Relaxed structures: Im-3m Li(110) on P63/mmc V2AlC(0001)

5 cells of Li(110) on 6 of V2AlC(0001), with [1-13] along [11-20]; the film is strained by +1.5% and −0.5% in the plane and −0.6% along its normal. The learned potential PET-MAD placed the film on the substrate, for up to three pairs of terminations. DFT then relaxed up to 6 Å on each side of the interface, with the rest of the substrate held and the rest of the film rigid, and the same atoms of each slab alone.

The interface (Al12C12Li25V24), relaxed in r2SCAN+rVV10:
73
Lattice="-5.7595 0 0 1.4399 -7.4818 0 0 0 38.4" pbc="T T F"
Al -4.318 -5.815 7.676
Al -1.438 -5.815 7.676
Al -2.878 -3.321 7.676
Al 0.001 -3.321 7.676
Al -4.318 -0.827 7.676
Al -1.438 -0.827 7.676
V -2.879 -6.649 9.88
V 0.001 -6.649 9.88
V -4.319 -4.155 9.88
V -1.439 -4.155 9.88
V -2.879 -1.661 9.88
V 0.001 -1.661 9.88
C -4.319 -7.478 11.004
C -1.44 -7.478 11.004
C -2.88 -4.984 11.004
C 0 -4.984 11.004
C -4.319 -2.49 11.004
C -1.44 -2.49 11.004
V -4.319 -5.816 12.136
V -1.44 -5.816 12.136
V -2.879 -3.323 12.136
V 0 -3.323 12.136
V -4.319 -0.829 12.136
V -1.44 -0.829 12.136
Al -2.88 -6.651 14.284
Al 0 -6.651 14.284
Al -4.32 -4.157 14.284
Al -1.44 -4.157 14.284
Al -2.88 -1.663 14.284
Al 0 -1.663 14.284
V -4.32 -5.821 16.433
V -1.439 -5.823 16.438
V -2.878 -3.322 16.44
V -0.003 -3.325 16.441
V -4.318 -0.833 16.441
V -1.443 -0.833 16.441
C -4.313 -7.478 17.571
C -2.872 -4.981 17.567
C 0.001 -4.993 17.57
C -4.332 -2.5 17.578
C -1.447 -2.492 17.582
C -2.883 -0.007 17.586
V 0.005 -6.664 18.645
V -4.321 -4.171 18.648
V -2.875 -6.626 18.651
V -1.423 -4.149 18.664
V -2.911 -1.683 18.664
V -0.015 -1.648 18.658
Li -2.76 -4.435 21.101
Li 0.417 -3.002 21.079
Li -1.917 -1.302 21.135
Li -4.733 -0.099 21.145
Li -0.081 -5.793 21.159
Li -1.639 -6.71 23.65
Li -3.668 -2.241 23.592
Li -4.238 -5.239 23.69
Li -1.06 -3.709 23.659
Li -0.483 -0.73 23.735
Li -0.042 -5.997 26.134
Li -2.634 -4.5 26.134
Li 0.534 -3.004 26.134
Li -2.058 -1.508 26.134
Li -4.649 -0.011 26.134
Li -1.62 -6.754 28.54
Li -4.212 -5.258 28.54
Li -1.044 -3.761 28.54
Li -3.636 -2.265 28.54
Li -0.468 -0.769 28.54
Li -0.041 -6 30.893
Li -2.632 -4.504 30.893
Li 0.535 -3.008 30.893
Li -2.056 -1.511 30.893
Li -4.648 -0.015 30.893

The strained slab of Im-3m Li(110) alone (Li25), relaxed in r2SCAN+rVV10:
25
Lattice="-5.7595 0 0 1.4399 -7.4818 0 0 0 23.04" pbc="T T F"
Li -0.027 -6.006 6.764
Li -2.619 -4.51 6.764
Li 0.549 -3.014 6.764
Li -2.043 -1.517 6.764
Li -4.635 -0.021 6.764
Li -1.608 -6.758 9.116
Li -4.2 -5.262 9.116
Li -1.032 -3.765 9.116
Li -3.624 -2.269 9.116
Li -0.456 -0.773 9.116
Li -0.028 -6.004 11.517
Li -2.619 -4.508 11.517
Li 0.548 -3.012 11.517
Li -2.043 -1.515 11.517
Li -4.635 -0.019 11.517
Li -1.606 -6.761 13.923
Li -4.198 -5.265 13.923
Li -1.03 -3.769 13.923
Li -3.622 -2.272 13.923
Li -0.454 -0.776 13.923
Li -0.026 -6.008 16.276
Li -2.618 -4.511 16.276
Li 0.549 -3.015 16.276
Li -2.042 -1.519 16.276
Li -4.634 -0.022 16.276

The interface (Al12C12Li25V24), relaxed in r2SCAN+rVV10:
73
Lattice="-5.7595 0 0 1.4399 -7.4818 0 0 0 36" pbc="T T F"
V -4.321 -5.821 6.578
V -1.441 -5.821 6.578
V -2.881 -3.327 6.578
V -0.001 -3.327 6.578
V -4.321 -0.833 6.578
V -1.441 -0.833 6.578
C -2.879 -4.989 7.642
C 0 -4.989 7.642
C -4.319 -2.495 7.642
C -1.44 -2.495 7.642
C -2.879 -0.001 7.642
C 0 -0.001 7.642
V -2.877 -6.651 8.777
V 0.002 -6.651 8.777
V -4.317 -4.157 8.777
V -1.438 -4.157 8.777
V -2.877 -1.663 8.777
V 0.002 -1.663 8.777
Al -4.32 -5.819 10.928
Al -1.44 -5.819 10.928
Al -2.88 -3.325 10.928
Al 0 -3.325 10.928
Al -4.32 -0.831 10.928
Al -1.44 -0.831 10.928
V -2.882 -6.656 13.074
V -0.002 -6.656 13.076
V -4.321 -4.157 13.077
V -1.438 -4.155 13.076
V -2.875 -1.664 13.078
V 0.002 -1.667 13.079
C -2.886 -4.986 14.2
C -0.01 -4.993 14.207
C -4.317 -2.504 14.205
C -1.43 -2.491 14.212
C -2.887 -0.007 14.207
C -0.002 -0.001 14.207
V -4.329 -5.819 15.318
V -1.464 -5.829 15.312
V -2.865 -3.324 15.319
V 0.004 -3.337 15.335
V -4.331 -0.854 15.321
V -1.444 -0.822 15.336
Al -2.979 -6.745 17.453
Al -0.04 -6.556 17.47
Al -1.426 -4.202 17.493
Al -4.184 -4.126 17.487
Al -0.059 -1.725 17.532
Al -2.876 -1.602 17.504
Li -2.173 -5.784 19.81
Li 0.293 -4.203 19.848
Li -2.465 -3.09 19.77
Li -4.411 -1.114 19.79
Li -1.445 -0.459 19.781
Li -4.221 -6.573 22.116
Li -0.492 -2.184 22.182
Li -3.63 -3.607 22.334
Li -3.065 -0.633 22.335
Li -1.074 -5.148 22.405
Li -0.045 -7.382 24.767
Li -2.637 -5.885 24.767
Li 0.531 -4.389 24.767
Li -2.061 -2.893 24.767
Li -4.653 -1.396 24.767
Li -4.216 -6.642 27.173
Li -1.048 -5.146 27.173
Li -3.64 -3.65 27.173
Li -0.472 -2.153 27.173
Li -3.064 -0.657 27.173
Li -0.044 -7.385 29.526
Li -2.636 -5.889 29.526
Li 0.532 -4.393 29.526
Li -2.06 -2.896 29.526
Li -4.652 -1.4 29.526
